Relaxed structures: P63/mmc Pt2Si3(0001) on C2/m Ni3Sn4(100)

8 cells of Pt2Si3(0001) on 5 of Ni3Sn4(100), with [1-100] along [011]; the film is strained by +3.3% and −3.6% in the plane and +0.2% along its normal. The learned potential PET-MAD placed the film on the substrate, for up to three pairs of terminations. DFT then relaxed up to 6 Å on each side of the interface, with the rest of the substrate held and the rest of the film rigid, and the same atoms of each slab alone.

The interface (30 Ni, 32 Pt, 48 Si and 40 Sn atoms), relaxed in r2SCAN+rVV10:
150
Lattice="4.0406 5.2005 0 -12.1219 10.401 0 0 0 35.84" pbc="T T F"
Sn -6.063 5.794 6.874
Sn -2.023 5.794 6.874
Sn 2.018 5.794 6.874
Sn -10.104 10.994 6.874
Sn -6.063 10.994 6.874
Sn -4.044 3.583 7.809
Sn -0.004 3.583 7.809
Sn -8.085 8.783 7.809
Sn -4.044 8.783 7.809
Sn -8.085 13.984 7.809
Ni -0.004 1.033 8.592
Ni -4.044 6.234 8.592
Ni -0.004 6.234 8.592
Ni -8.085 11.434 8.592
Ni -4.044 11.434 8.592
Ni -2.021 4.712 9.325
Ni 2.02 4.712 9.325
Ni -10.102 9.912 9.325
Ni -6.061 9.912 9.325
Ni -2.021 9.912 9.325
Sn -2.023 2.146 9.772
Sn -6.064 7.347 9.772
Sn -2.023 7.347 9.772
Sn -10.104 12.547 9.772
Sn -6.064 12.547 9.772
Sn -4.042 4.986 10.941
Sn -0.001 4.986 10.941
Sn -8.082 10.187 10.941
Sn -4.041 10.187 10.941
Sn -8.082 15.387 10.941
Ni -2.021 3.622 11.818
Ni 2.02 3.622 11.818
Ni -10.102 8.822 11.818
Ni -6.062 8.822 11.818
Ni -2.021 8.822 11.818
Sn -8.081 7.438 12.622
Sn -8.095 12.616 12.618
Sn -0.024 2.24 12.687
Sn -4.016 7.425 12.659
Sn 0.012 7.444 12.653
Sn -1.973 5.148 13.838
Sn 1.977 5.155 13.826
Sn -2.004 10.342 13.793
Sn -10.099 10.35 13.783
Sn -6.091 10.357 13.787
Ni 1.982 2.577 14.321
Ni -6.049 7.844 14.299
Ni -6.059 12.969 14.305
Ni -1.982 2.634 14.415
Ni -1.993 7.788 14.383
Ni -8.102 11.466 15.021
Ni -4.074 11.49 14.987
Ni 0.013 1.054 15.069
Ni -4.021 6.278 15.057
Ni 0.023 6.354 15.095
Sn -8.109 13.999 15.594
Sn -3.99 8.897 15.718
Sn -4.022 3.727 15.784
Sn -8.164 8.935 15.773
Sn 0.077 3.89 16.068
Sn -6.168 6.707 16.517
Sn 2.083 6.668 16.701
Sn -10.212 11.824 16.739
Sn -5.994 11.874 16.692
Sn -1.935 6.522 16.778
Ni -8.166 10.694 17.51
Ni -7.987 15.392 17.544
Ni -4.196 5.516 17.598
Ni -3.836 10.244 17.791
Ni 1.761 4.687 18.359
Si -1.77 9.41 18.547
Pt -3.572 3.374 18.835
Pt -3.392 7.775 18.843
Pt -0.816 4.686 18.857
Pt -9.801 8.982 18.926
Pt -8.973 12.98 18.934
Pt -6.194 6.59 19.116
Pt -6.114 10.78 19.117
Pt -0.832 1.529 19.209
Si -2.897 5.569 19.641
Si 0.795 6.366 19.599
Si 0.873 3.064 19.695
Si -4.38 12.316 19.7
Si -5.355 8.692 19.785
Si -8.44 10.799 19.753
Si -7.91 14.982 19.754
Si -3.837 3.347 21.159
Si -0.704 4.975 21.237
Si -3.146 7.792 21.265
Si -9.67 9.06 21.302
Si -9.177 13.081 21.343
Si -6.434 6.329 21.427
Si -0.714 1.403 21.544
Si -6.126 10.566 21.467
Pt -2.866 5.356 22.079
Pt 0.931 6.464 22.097
Pt 0.687 3.273 22.169
Pt -5.325 8.387 22.216
Pt -8.397 10.939 22.188
Pt -4.596 12.256 22.185
Pt -7.778 14.875 22.186
Pt -1.684 9.367 22.272
Si -3.921 10.175 23.419
Si -6.98 12.786 23.422
Si -10.578 11.563 23.477
Si -1.58 3.751 23.631
Si -4.607 6.331 23.565
Si -7.549 8.947 23.562
Si 2.064 4.99 23.726
Si -0.952 7.492 23.656
Pt 0.675 3.285 24.896
Pt -2.356 5.886 24.896
Pt 1.18 7.186 24.896
Pt -5.386 8.486 24.896
Pt -1.851 9.786 24.896
Pt -8.417 11.086 24.896
Pt -4.881 12.386 24.896
Pt -7.912 14.986 24.896
Si -0.665 1.481 25.75
Si -3.696 4.081 25.75
Si -0.16 5.381 25.75
Si -6.726 6.681 25.75
Si -3.191 7.981 25.75
Si -9.757 9.281 25.75
Si -6.221 10.582 25.75
Si -9.251 13.182 25.75
Si 0.666 3.276 27.3
Si -2.365 5.876 27.3
Si 1.171 7.176 27.3
Si -5.395 8.476 27.3
Si -1.86 9.776 27.3
Si -8.426 11.077 27.3
Si -4.89 12.377 27.3
Si -7.921 14.977 27.3
Pt -0.671 1.467 28.248
Pt -3.701 4.067 28.248
Pt -0.166 5.367 28.248
Pt -6.732 6.667 28.248
Pt -3.196 7.968 28.248
Pt -9.762 9.268 28.248
Pt -6.227 10.568 28.248
Pt -9.257 13.168 28.248
Si -1.505 3.561 29.051
Si 2.03 4.861 29.051
Si -4.536 6.161 29.051
Si -1 7.461 29.051
Si -7.566 8.761 29.051
Si -4.031 10.062 29.051
Si -10.597 11.362 29.051
Si -7.061 12.662 29.051

The strained slab of P63/mmc Pt2Si3(0001) alone (32 Pt and 48 Si atoms), relaxed in r2SCAN+rVV10:
80
Lattice="4.0406 5.2005 0 -12.1219 10.401 0 0 0 23.04" pbc="T T F"
Pt -2.924 3.615 6.541
Pt -0.642 1.743 6.607
Pt -0.297 4.615 6.617
Pt -5.977 6.572 6.635
Pt -3.112 8.016 6.615
Pt -9.896 8.658 6.592
Pt -6.261 11.045 6.573
Pt -8.493 12.896 6.604
Si 1.098 6.483 6.987
Si -5.348 8.824 6.958
Si -1.228 9.441 7.003
Si -8.526 10.527 7.025
Si -7.843 15.173 6.975
Si 1.36 2.953 7.072
Si -2.298 5.881 7.09
Si -4.2 12.151 7.077
Si -3.303 3.696 8.791
Si -6.066 10.462 8.82
Si -0.398 1.26 8.876
Si -0.005 5.053 8.89
Si -6.27 6.464 8.908
Si -2.892 7.886 8.899
Si -9.517 8.87 8.861
Si -8.897 12.904 8.888
Pt 1.031 3.006 9.623
Pt -2.216 5.651 9.597
Pt 1.421 6.791 9.63
Pt -5.099 8.414 9.617
Pt -1.353 9.541 9.624
Pt -8.276 10.715 9.625
Pt -4.475 12.034 9.605
Pt -7.607 14.738 9.618
Si -1.35 3.612 10.871
Si -6.865 12.667 10.869
Si -4.4 6.335 11.026
Si -0.847 7.552 11.014
Si -7.415 8.829 10.979
Si 2.196 4.945 11.072
Si -3.865 10.193 11.126
Si -10.461 11.478 11.079
Pt 0.776 3.297 12.336
Pt -2.255 5.898 12.336
Pt 1.281 7.198 12.336
Pt -5.285 8.498 12.336
Pt -1.75 9.798 12.336
Pt -8.316 11.098 12.336
Pt -4.78 12.398 12.336
Pt -7.811 14.998 12.336
Si -0.564 1.493 13.19
Si -3.595 4.093 13.19
Si -0.059 5.393 13.19
Si -6.625 6.693 13.19
Si -3.09 7.993 13.19
Si -9.656 9.293 13.19
Si -6.12 10.594 13.19
Si -9.15 13.194 13.19
Si 0.767 3.288 14.74
Si -2.264 5.888 14.74
Si 1.272 7.188 14.74
Si -5.294 8.488 14.74
Si -1.759 9.788 14.74
Si -8.325 11.089 14.74
Si -4.789 12.389 14.74
Si -7.82 14.989 14.74
Pt -0.57 1.479 15.687
Pt -3.6 4.079 15.687
Pt -0.065 5.379 15.687
Pt -6.631 6.679 15.687
Pt -3.095 7.98 15.687
Pt -9.661 9.28 15.687
Pt -6.126 10.58 15.687
Pt -9.156 13.18 15.687
Si -1.404 3.573 16.49
Si 2.131 4.873 16.49
Si -4.435 6.173 16.49
Si -0.899 7.473 16.49
Si -7.465 8.773 16.49
Si -3.93 10.074 16.49
Si -10.496 11.374 16.49
Si -6.96 12.674 16.49

The interface (30 Ni, 32 Pt, 48 Si and 40 Sn atoms), relaxed in r2SCAN+rVV10:
150
Lattice="4.0406 5.2005 0 -12.1219 10.401 0 0 0 35.84" pbc="T T F"
Sn -6.063 5.794 6.76
Sn -2.023 5.794 6.76
Sn 2.018 5.794 6.76
Sn -10.104 10.994 6.76
Sn -6.063 10.994 6.76
Sn -4.044 3.583 7.695
Sn -0.004 3.583 7.695
Sn -8.085 8.783 7.695
Sn -4.044 8.783 7.695
Sn -8.085 13.984 7.695
Ni -0.004 1.033 8.478
Ni -4.044 6.234 8.478
Ni -0.004 6.234 8.478
Ni -8.085 11.434 8.478
Ni -4.044 11.434 8.478
Ni -2.021 4.712 9.212
Ni 2.02 4.712 9.212
Ni -10.102 9.912 9.212
Ni -6.061 9.912 9.212
Ni -2.021 9.912 9.212
Sn -2.023 2.146 9.658
Sn -6.064 7.347 9.658
Sn -2.023 7.347 9.658
Sn -10.104 12.547 9.658
Sn -6.064 12.547 9.658
Sn -4.042 4.986 10.827
Sn -0.001 4.986 10.827
Sn -8.082 10.187 10.827
Sn -4.041 10.187 10.827
Sn -8.082 15.387 10.827
Ni -2.021 3.622 11.704
Ni 2.02 3.622 11.704
Ni -10.102 8.822 11.704
Ni -6.062 8.822 11.704
Ni -2.021 8.822 11.704
Sn 0.009 2.24 12.524
Sn -0.001 7.43 12.525
Sn -8.076 12.616 12.528
Sn -8.068 7.41 12.55
Sn -4.077 7.409 12.569
Sn 2.012 5.181 13.646
Sn -2.015 5.163 13.676
Sn -10.035 10.343 13.669
Sn -6.067 10.314 13.704
Sn -2.108 10.328 13.713
Ni -1.962 2.613 14.246
Ni 2.026 2.643 14.21
Ni -2.074 7.778 14.244
Ni -6.046 12.925 14.177
Ni -6.092 7.71 14.329
Ni 0.061 1.075 14.897
Ni 0.025 6.282 14.901
Ni -4.117 6.213 15.041
Ni -8.067 11.465 14.996
Ni -4.099 11.433 15.104
Sn -4.042 3.605 15.517
Sn -8.026 14.121 15.474
Sn -8.09 8.836 15.585
Sn -4.137 8.855 15.627
Sn -0.049 3.821 15.74
Sn 2.202 6.514 16.521
Sn -10.146 11.978 16.503
Sn -2.108 6.641 16.569
Sn -6.139 11.841 16.7
Sn -6.1 6.371 16.755
Ni 0.023 5.789 17.42
Ni -8.332 10.47 17.435
Ni -3.926 5.071 17.494
Ni -11.848 10.372 17.532
Ni -4.318 10.294 17.684
Si -10.051 8.935 18.152
Si -0.418 8.184 18.526
Si -6.371 9.883 18.658
Si -0.596 4.267 18.917
Si -3.695 6.698 19.007
Si -9.289 12.122 19.009
Si 2.917 5.726 19.15
Si -3.082 11.152 19.286
Pt -5.329 12.117 19.592
Pt -5.683 7.825 19.699
Pt -2.623 8.76 19.661
Pt -7.959 14.019 19.718
Pt 0.521 2.267 19.753
Pt -2.895 4.532 19.786
Pt 0.639 6.341 19.817
Pt -8.52 9.905 19.86
Si -1.583 6.57 20.821
Si 1.807 4.037 20.852
Si -1.78 2.627 20.984
Si -10.766 10.556 20.979
Si -7.323 11.804 21.003
Si -5.041 5.1 21.055
Si -7.865 7.897 21.26
Si -4.404 9.082 21.41
Pt -5.737 7.179 22.424
Pt -2.142 8.477 22.432
Pt -5.201 11.197 22.37
Pt -8.29 13.71 22.415
Pt 0.226 1.968 22.468
Pt -2.577 4.664 22.457
Pt 0.948 5.852 22.451
Pt -8.74 9.944 22.507
Si -0.441 4.127 23.328
Si -3.519 6.702 23.315
Si 0.086 8.013 23.285
Si -6.521 9.354 23.307
Si -3.014 10.591 23.316
Si -9.653 11.992 23.325
Si -6.056 13.283 23.309
Si 3.058 5.364 23.362
Si 0.382 2.003 24.866
Si -2.648 4.603 24.866
Si 0.887 5.904 24.866
Si -5.679 7.204 24.866
Si -2.143 8.504 24.866
Si -8.709 9.804 24.866
Si -5.174 11.104 24.866
Si -8.204 13.704 24.866
Pt -0.441 4.065 25.72
Pt 3.095 5.365 25.72
Pt -3.471 6.666 25.72
Pt 0.064 7.966 25.72
Pt -6.502 9.266 25.72
Pt -2.966 10.566 25.72
Pt -9.532 11.866 25.72
Pt -5.996 13.166 25.72
Si -1.991 2.813 27.31
Si 1.545 4.113 27.31
Si -5.021 5.413 27.31
Si -1.486 6.713 27.31
Si -8.052 8.014 27.31
Si -4.516 9.314 27.31
Si -11.082 10.614 27.31
Si -7.547 11.914 27.31
Pt -0.683 4.689 28.466
Pt 2.852 5.99 28.466
Pt -3.714 7.29 28.466
Pt -0.178 8.59 28.466
Pt -6.744 9.89 28.466
Pt -3.209 11.19 28.466
Pt -9.775 12.49 28.466
Pt -6.239 13.79 28.466
Si 0.16 2.58 29.121
Si -2.87 5.181 29.121
Si 0.665 6.481 29.121
Si -5.901 7.781 29.121
Si -2.365 9.081 29.121
Si -8.931 10.381 29.121
Si -5.396 11.681 29.121
Si -8.426 14.281 29.121

The strained slab of P63/mmc Pt2Si3(0001) alone (32 Pt and 48 Si atoms), relaxed in r2SCAN+rVV10:
80
Lattice="4.0406 5.2005 0 -12.1219 10.401 0 0 0 24" pbc="T T F"
Si -0.243 3.687 6.974
Si 3.292 4.987 6.974
Si -3.274 6.287 6.974
Si 0.262 7.587 6.974
Si -6.304 8.887 6.974
Si -2.769 10.187 6.974
Si -9.335 11.487 6.974
Si -5.799 12.787 6.974
Pt 0.601 1.571 7.645
Pt -2.429 4.171 7.645
Pt 1.106 5.471 7.645
Pt -5.46 6.771 7.645
Pt -1.924 8.071 7.645
Pt -8.49 9.371 7.645
Pt -4.955 10.672 7.645
Pt -7.985 13.272 7.645
Si -1.655 2.167 8.844
Si 1.881 3.467 8.844
Si -4.686 4.767 8.844
Si -1.15 6.067 8.844
Si -7.716 7.367 8.844
Si -4.18 8.667 8.844
Si -10.747 9.968 8.844
Si -7.211 11.268 8.844
Pt 0.322 2.157 10.359
Pt -2.709 4.757 10.359
Pt 0.827 6.057 10.359
Pt -5.739 7.357 10.359
Pt -2.204 8.657 10.359
Pt -8.77 9.957 10.359
Pt -5.234 11.258 10.359
Pt -8.265 13.858 10.359
Si -0.49 4.203 11.236
Si 3.045 5.503 11.236
Si -3.521 6.803 11.236
Si 0.015 8.104 11.236
Si -6.551 9.404 11.236
Si -3.016 10.704 11.236
Si -9.582 12.004 11.236
Si -6.046 13.304 11.236
Si 0.41 1.99 12.772
Si -2.621 4.59 12.772
Si 0.915 5.89 12.772
Si -5.651 7.19 12.772
Si -2.116 8.49 12.772
Si -8.682 9.79 12.772
Si -5.146 11.091 12.772
Si -8.177 13.691 12.772
Pt -0.413 4.052 13.626
Pt 3.123 5.352 13.626
Pt -3.443 6.652 13.626
Pt 0.092 7.952 13.626
Pt -6.474 9.252 13.626
Pt -2.938 10.552 13.626
Pt -9.504 11.852 13.626
Pt -5.969 13.153 13.626
Si -1.963 2.8 15.215
Si 1.572 4.1 15.215
Si -4.994 5.4 15.215
Si -1.458 6.7 15.215
Si -8.024 8 15.215
Si -4.489 9.3 15.215
Si -11.055 10.6 15.215
Si -7.519 11.9 15.215
Pt -0.656 4.676 16.371
Pt 2.88 5.976 16.371
Pt -3.686 7.276 16.371
Pt -0.151 8.576 16.371
Pt -6.717 9.877 16.371
Pt -3.181 11.177 16.371
Pt -9.747 12.477 16.371
Pt -6.212 13.777 16.371
Si 0.188 2.567 17.026
Si -2.843 5.167 17.026
Si 0.693 6.467 17.026
Si -5.873 7.767 17.026
Si -2.337 9.068 17.026
Si -8.903 10.368 17.026
Si -5.368 11.668 17.026
Si -8.398 14.268 17.026

The interface (30 Ni, 32 Pt, 48 Si and 40 Sn atoms), relaxed in r2SCAN+rVV10:
150
Lattice="4.0406 5.2005 0 -12.1219 10.401 0 0 0 35.84" pbc="T T F"
Sn -6.063 5.794 6.788
Sn -2.023 5.794 6.788
Sn 2.018 5.794 6.788
Sn -10.104 10.994 6.788
Sn -6.063 10.994 6.788
Sn -4.044 3.583 7.723
Sn -0.004 3.583 7.723
Sn -8.085 8.783 7.723
Sn -4.044 8.783 7.723
Sn -8.085 13.984 7.723
Ni -0.004 1.033 8.506
Ni -4.044 6.234 8.506
Ni -0.004 6.234 8.506
Ni -8.085 11.434 8.506
Ni -4.044 11.434 8.506
Ni -2.021 4.712 9.24
Ni 2.02 4.712 9.24
Ni -10.102 9.912 9.24
Ni -6.061 9.912 9.24
Ni -2.021 9.912 9.24
Sn -2.023 2.146 9.687
Sn -6.064 7.347 9.687
Sn -2.023 7.347 9.687
Sn -10.104 12.547 9.687
Sn -6.064 12.547 9.687
Sn -4.042 4.986 10.855
Sn -0.001 4.986 10.855
Sn -8.082 10.187 10.855
Sn -4.041 10.187 10.855
Sn -8.082 15.387 10.855
Ni -2.021 3.622 11.732
Ni 2.02 3.622 11.732
Ni -10.102 8.822 11.732
Ni -6.062 8.822 11.732
Ni -2.021 8.822 11.732
Sn 0.002 2.239 12.561
Sn -8.086 7.412 12.553
Sn -4.026 7.409 12.566
Sn -0.021 7.417 12.601
Sn -8.072 12.639 12.558
Sn -2.098 5.133 13.726
Sn 2.08 5.173 13.729
Sn -5.984 10.327 13.68
Sn -2.027 10.31 13.743
Sn -10.121 10.371 13.683
Ni -6.053 7.725 14.192
Ni -2.047 2.6 14.285
Ni -2.026 7.709 14.338
Ni -10.03 13.043 14.254
Ni -6.096 12.995 14.258
Ni -8.011 11.405 14.889
Ni 0.064 1.126 14.971
Ni -4.036 11.42 15.024
Ni -0.027 6.234 15.056
Ni -4.125 6.266 15.076
Sn -8.065 8.829 15.413
Sn 0.042 3.669 15.581
Sn -4.031 8.83 15.599
Sn -4.135 3.663 15.688
Sn -8.035 14.283 15.863
Sn -9.844 11.854 16.534
Sn 1.991 6.675 16.608
Sn -6.103 11.832 16.577
Sn -2.051 6.32 16.665
Sn -6.208 6.753 16.805
Ni -7.972 10.241 17.42
Ni 0.138 0.842 17.544
Ni -4.19 10.362 17.535
Ni 0.216 5.149 17.597
Ni -4.344 5.273 17.568
Si -6.12 9.106 18.122
Si -0.062 3.031 18.578
Si -2.248 9.602 18.593
Si -8.551 14.807 18.943
Si 0.525 6.949 19.032
Si -5.311 12.35 19.021
Si -8.968 11.141 19.149
Si -2.883 5.678 19.17
Pt -7.991 8.974 19.892
Pt -2.083 3.519 19.98
Pt 1.346 4.785 19.973
Pt -5.11 6.102 20.028
Pt -1.63 7.578 19.995
Pt -4.643 10.157 20.028
Pt -11.204 11.482 20.014
Pt -7.567 12.857 20.076
Si -7.272 6.792 20.788
Si -1.313 1.413 20.875
Si -4.269 4.076 20.944
Si -0.809 5.416 20.892
Si -3.856 8.036 20.854
Si -10.234 9.426 20.864
Si -6.743 10.757 20.928
Si -9.81 13.224 20.916
Si -2.104 3.625 22.441
Si 1.392 4.927 22.433
Si -5.133 6.269 22.431
Si -1.636 7.585 22.44
Si -8.095 8.901 22.372
Si -4.574 10.171 22.436
Si -11.203 11.485 22.45
Si -7.611 12.805 22.5
Pt -1.281 1.548 23.316
Pt -4.3 4.185 23.336
Pt -0.8 5.496 23.311
Pt -7.319 6.82 23.277
Pt -3.809 8.084 23.324
Pt -10.291 9.42 23.298
Pt -6.775 10.694 23.329
Pt -9.83 13.281 23.335
Si 0.114 3.314 24.682
Si -2.916 5.914 24.682
Si 0.619 7.214 24.682
Si -5.947 8.514 24.682
Si -2.411 9.815 24.682
Si -8.977 11.115 24.682
Si -5.442 12.415 24.682
Si -8.472 15.015 24.682
Pt -1.205 1.452 26.044
Pt -4.235 4.052 26.044
Pt -0.7 5.352 26.044
Pt -7.266 6.652 26.044
Pt -3.73 7.952 26.044
Pt -10.296 9.252 26.044
Pt -6.761 10.553 26.044
Pt -9.791 13.153 26.044
Si -2.043 3.552 26.795
Si 1.493 4.853 26.795
Si -5.073 6.153 26.795
Si -1.538 7.453 26.795
Si -8.104 8.753 26.795
Si -4.568 10.053 26.795
Si -11.134 11.353 26.795
Si -7.599 12.653 26.795
Si -1.212 1.484 28.535
Si -4.243 4.085 28.535
Si -0.707 5.385 28.535
Si -7.273 6.685 28.535
Si -3.738 7.985 28.535
Si -10.304 9.285 28.535
Si -6.768 10.585 28.535
Si -9.799 13.186 28.535
Pt -2.05 3.58 29.128
Pt 1.486 4.88 29.128
Pt -5.08 6.18 29.128
Pt -1.544 7.48 29.128
Pt -8.11 8.78 29.128
Pt -4.575 10.08 29.128
Pt -11.141 11.38 29.128
Pt -7.605 12.681 29.128

The strained slab of P63/mmc Pt2Si3(0001) alone (32 Pt and 48 Si atoms), relaxed in r2SCAN+rVV10:
80
Lattice="4.0406 5.2005 0 -12.1219 10.401 0 0 0 23.04" pbc="T T F"
Si 0.111 3.147 6.582
Si -2.919 5.747 6.582
Si 0.617 7.047 6.582
Si -5.949 8.347 6.582
Si -2.414 9.647 6.582
Si -8.98 10.947 6.582
Si -5.444 12.248 6.582
Si -8.475 14.848 6.582
Pt -2.09 3.648 7.35
Pt 1.446 4.948 7.35
Pt -5.12 6.248 7.35
Pt -1.585 7.548 7.35
Pt -8.15 8.849 7.35
Pt -4.615 10.149 7.35
Pt -11.181 11.449 7.35
Pt -7.645 12.749 7.35
Si -1.259 1.552 8.276
Si -4.289 4.153 8.276
Si -0.754 5.453 8.276
Si -7.32 6.753 8.276
Si -3.784 8.053 8.276
Si -10.35 9.353 8.276
Si -6.815 10.653 8.276
Si -9.845 13.254 8.276
Si -2.095 3.68 9.86
Si 1.441 4.98 9.86
Si -5.125 6.28 9.86
Si -1.59 7.58 9.86
Si -8.156 8.88 9.86
Si -4.62 10.181 9.86
Si -11.186 11.481 9.86
Si -7.651 12.781 9.86
Pt -1.262 1.598 10.676
Pt -4.293 4.198 10.676
Pt -0.757 5.498 10.676
Pt -7.323 6.798 10.676
Pt -3.788 8.098 10.676
Pt -10.354 9.398 10.676
Pt -6.818 10.699 10.676
Pt -9.849 13.299 10.676
Si 0.127 3.281 12.049
Si -2.903 5.881 12.049
Si 0.632 7.181 12.049
Si -5.934 8.481 12.049
Si -2.398 9.781 12.049
Si -8.964 11.081 12.049
Si -5.429 12.382 12.049
Si -8.459 14.982 12.049
Pt -1.192 1.418 13.41
Pt -4.222 4.019 13.41
Pt -0.687 5.319 13.41
Pt -7.253 6.619 13.41
Pt -3.717 7.919 13.41
Pt -10.283 9.219 13.41
Pt -6.748 10.519 13.41
Pt -9.778 13.12 13.41
Si -2.03 3.519 14.162
Si 1.506 4.819 14.162
Si -5.06 6.119 14.162
Si -1.525 7.42 14.162
Si -8.091 8.72 14.162
Si -4.555 10.02 14.162
Si -11.121 11.32 14.162
Si -7.586 12.62 14.162
Si -1.199 1.451 15.902
Si -4.23 4.051 15.902
Si -0.694 5.352 15.902
Si -7.26 6.652 15.902
Si -3.725 7.952 15.902
Si -10.291 9.252 15.902
Si -6.755 10.552 15.902
Si -9.786 13.152 15.902
Pt -2.037 3.546 16.494
Pt 1.499 4.846 16.494
Pt -5.067 6.147 16.494
Pt -1.531 7.447 16.494
Pt -8.097 8.747 16.494
Pt -4.562 10.047 16.494
Pt -11.128 11.347 16.494
Pt -7.592 12.647 16.494
